Relaxed structures from a DFT study of the 180° domain wall on (11-20) in wurtzite Ga0.500Sc0.500N

They can include metastable forms and reference structures, such as a clean host or a free molecule. Learned potentials proposed many of the starting structures, and made any amorphous part.

The alloy with the wall at one place (60 Ga, 120 N and 60 Sc atoms), relaxed in r2SCAN+rVV10:
240
Lattice="10.1689 0 0 0 11.7326 0 0.0452 2.9137 25.4867" pbc="T T T"
N 0.186 5.034 0.709
N 0.146 10.94 0.736
N 2.899 3.071 0.835
Sc 2.331 5.067 0.833
N 5.175 5.244 0.784
Ga 9.798 9.08 0.8
Sc 5.007 3.165 0.918
Ga 9.729 3.214 0.871
Ga 7.264 5.139 0.891
Sc 5.019 9.13 0.949
N 7.734 9.071 0.905
Ga 2.231 11.002 0.925
Sc 7.518 11.114 0.869
N 7.655 3.235 1.02
N 2.843 9.173 0.983
N 5.403 11.148 1.052
N 0.123 8.172 2.425
N 2.686 0.326 2.545
Sc 10.04 0.403 2.475
Ga 2.242 2.293 2.466
N 0.3 2.44 2.466
N 7.864 5.985 2.534
Sc 9.982 6.092 2.473
Ga 2.146 8.183 2.512
Ga 4.729 0.333 2.615
N 7.999 0.485 2.573
N 2.601 6.25 2.582
Sc 4.754 6.167 2.572
N 5.339 2.164 2.74
Ga 7.292 2.275 2.717
Sc 7.484 8.046 2.677
N 5.416 8.098 2.666
N 2.743 3.303 4.097
Ga 4.727 3.188 4.24
N 5.377 4.991 4.16
Ga 7.316 5.086 4.194
Ga 2.209 5.222 4.243
N 2.574 9.132 4.206
N 0.212 11.125 4.233
Ga 2.186 11.074 4.196
N 5.312 11.176 4.249
Sc 9.973 3.279 4.321
N 0.26 5.299 4.345
Sc 10.029 9.093 4.318
Sc 4.748 9.171 4.264
Sc 7.412 11.143 4.268
N 7.869 3.202 4.363
N 7.923 9.123 4.415
N 7.774 6.208 5.802
N 2.766 11.952 5.816
N 2.863 6.031 5.875
Sc 4.947 6.055 5.889
Ga 9.78 6.184 5.936
N 5.304 8.105 5.942
Ga 4.749 12.063 5.867
Ga 7.234 2.244 5.98
Sc 2.439 2.276 5.953
N 5.207 2.273 5.953
Sc 2.319 8.034 6.022
Ga 7.3 8.138 5.955
N 7.853 12.118 6.046
Sc 9.948 12.069 6.008
N 0.386 2.312 6.072
N 0.236 8.02 6.108
N 5.288 11.142 7.493
N 7.912 3.094 7.595
Ga 9.863 3.207 7.643
N 0.057 5.141 7.556
Sc 7.462 5.133 7.608
N 0.272 10.906 7.646
Sc 2.356 10.989 7.638
Ga 7.282 11.105 7.599
Ga 4.778 3.244 7.655
N 5.366 5.092 7.658
Sc 2.231 5.153 7.655
Sc 4.971 9.094 7.716
N 7.785 9.107 7.675
Ga 9.817 9.054 7.667
N 2.843 3.208 7.784
N 2.908 8.982 7.789
N 5.41 2.364 9.232
Ga 7.335 2.292 9.253
N 0.265 2.373 9.34
Sc 9.88 6.179 9.324
N 0.304 8.146 9.262
N 7.711 12.046 9.299
Sc 4.912 12.121 9.282
Sc 9.888 12.056 9.299
N 2.815 12.184 9.286
Ga 2.22 2.318 9.394
N 2.755 6.154 9.437
Sc 4.895 6.174 9.398
N 7.766 6.235 9.358
Ga 2.259 8.061 9.382
Ga 7.334 8.145 9.414
N 5.399 8.2 9.537
N 7.876 3.332 10.864
Sc 4.851 3.22 11.031
Ga 9.846 3.295 10.967
N 0.294 5.109 10.977
Ga 7.328 5.242 11.002
N 7.954 9.029 11.013
Sc 10.038 9.114 11.037
Sc 7.26 10.974 11.049
N 0.386 11.098 10.957
Sc 2.487 11.075 11.012
N 2.757 3.252 11.07
Ga 2.235 5.15 11.055
N 5.378 5.2 11.139
N 2.756 8.932 11.077
Ga 4.722 9.059 11.124
N 5.089 11.015 11.137
Sc 7.503 2.209 12.649
N 7.907 6.206 12.592
Ga 7.367 8.095 12.634
N 5.428 2.095 12.688
N 0.154 2.397 12.714
Ga 2.176 2.382 12.738
Sc 10.023 6.147 12.697
N 5.412 8.226 12.736
N 8.011 11.966 12.664
Sc 10.095 12.025 12.712
N 2.629 6.088 12.791
Sc 4.784 6.212 12.826
Ga 2.24 8.062 12.762
N 0.325 8.157 12.829
Ga 4.705 12.058 12.775
N 2.688 12.217 12.759
N 7.891 9.06 14.24
N 2.899 9.013 14.302
N 2.814 3.25 14.364
Sc 5.017 3.189 14.434
Ga 9.781 3.191 14.43
N 0.059 5.035 14.418
Ga 2.169 5.054 14.436
Sc 7.547 5.169 14.386
Ga 4.863 9.109 14.356
Ga 9.884 9.101 14.379
N 0.291 10.941 14.437
Sc 7.396 11.04 14.375
N 7.696 3.088 14.523
N 5.431 5.209 14.492
Sc 2.444 11.057 14.463
N 5.192 11.081 14.457
Ga 2.869 2.291 16.108
N 2.308 6.024 16.126
Sc 2.881 7.985 16.095
N 5.116 8.064 16.055
Sc 7.845 8.177 16.13
N 9.988 8.154 16.093
N 4.872 2.174 16.24
N 9.876 2.379 16.192
Sc 0.153 6.113 16.176
Ga 5.541 6.156 16.15
N 7.603 6.166 16.174
Sc 0.158 12.085 16.166
Ga 5.439 12.052 16.208
N 2.246 12.204 16.192
Ga 7.918 2.201 16.274
N 7.506 12.006 16.261
N 2.297 3.345 17.644
Ga 5.412 3.188 17.814
Ga 0.353 3.307 17.774
Ga 2.944 5.175 17.769
N 4.971 5.17 17.777
Sc 2.76 11.062 17.85
N 4.848 11.075 17.754
N 7.349 3.069 17.895
Sc 7.838 5.111 17.898
N 9.887 5.115 17.926
Sc 0.254 9.048 17.906
N 2.381 8.994 17.852
Sc 5.401 9.086 17.854
Ga 8.029 11.062 17.91
N 10.027 11.056 17.914
N 7.525 9.17 18.008
Sc 2.709 2.318 19.425
N 4.765 2.325 19.4
Ga 8.045 2.239 19.519
N 10.059 2.376 19.502
N 2.405 6.112 19.499
Ga 5.443 6.157 19.478
Ga 2.885 8.04 19.492
N 4.828 7.98 19.502
Sc 5.405 12.104 19.461
N 7.561 12.075 19.494
Sc 0.306 6.107 19.626
N 7.413 6.27 19.556
N 2.343 12.006 19.643
Ga 7.981 8.132 19.667
N 9.931 8.121 19.731
Sc 0.243 12.032 19.667
N 4.951 5.205 21.105
N 2.384 9.101 21.092
Sc 5.317 3.146 21.189
N 7.42 3.055 21.177
Ga 0.366 3.249 21.213
N 2.347 3.358 21.183
Sc 7.85 5.126 21.25
Ga 2.96 5.192 21.179
Sc 5.296 9.03 21.249
Ga 2.924 11.013 21.205
N 4.929 11.081 21.23
N 9.921 5.06 21.331
N 7.374 8.952 21.34
Ga 0.389 9.111 21.272
Sc 7.864 10.979 21.252
N 9.926 10.945 21.383
N 2.277 11.867 22.825
Ga 8.021 13.92 22.847
Sc 5.337 6.209 22.905
Sc 2.711 8.09 22.918
N 10.075 8.142 22.944
Ga 5.43 12.002 22.891
N 7.386 12.091 22.9
N 4.713 13.788 22.857
Sc 2.669 13.91 22.871
N 10.069 13.912 22.89
N 2.455 5.979 22.966
N 7.465 6.223 22.953
Ga 8.049 8.073 22.954
N 4.754 8.172 23.023
Ga 0.338 11.909 22.951
Sc 0.294 6.04 23.055
N 7.364 3.072 24.43
Sc 5.257 3.059 24.593
Ga 0.347 3.174 24.591
Ga 2.997 5.053 24.635
N 5.075 5.081 24.584
Sc 7.736 5.087 24.649
N 7.431 8.916 24.616
Ga 0.325 9.089 24.605
N 2.307 9.102 24.628
Ga 5.425 9.08 24.564
Sc 2.855 11.034 24.62
N 5.037 11.008 24.56
Sc 7.794 10.974 24.598
N 9.985 10.994 24.616
N 2.427 3.188 24.723
N 9.875 4.994 24.747
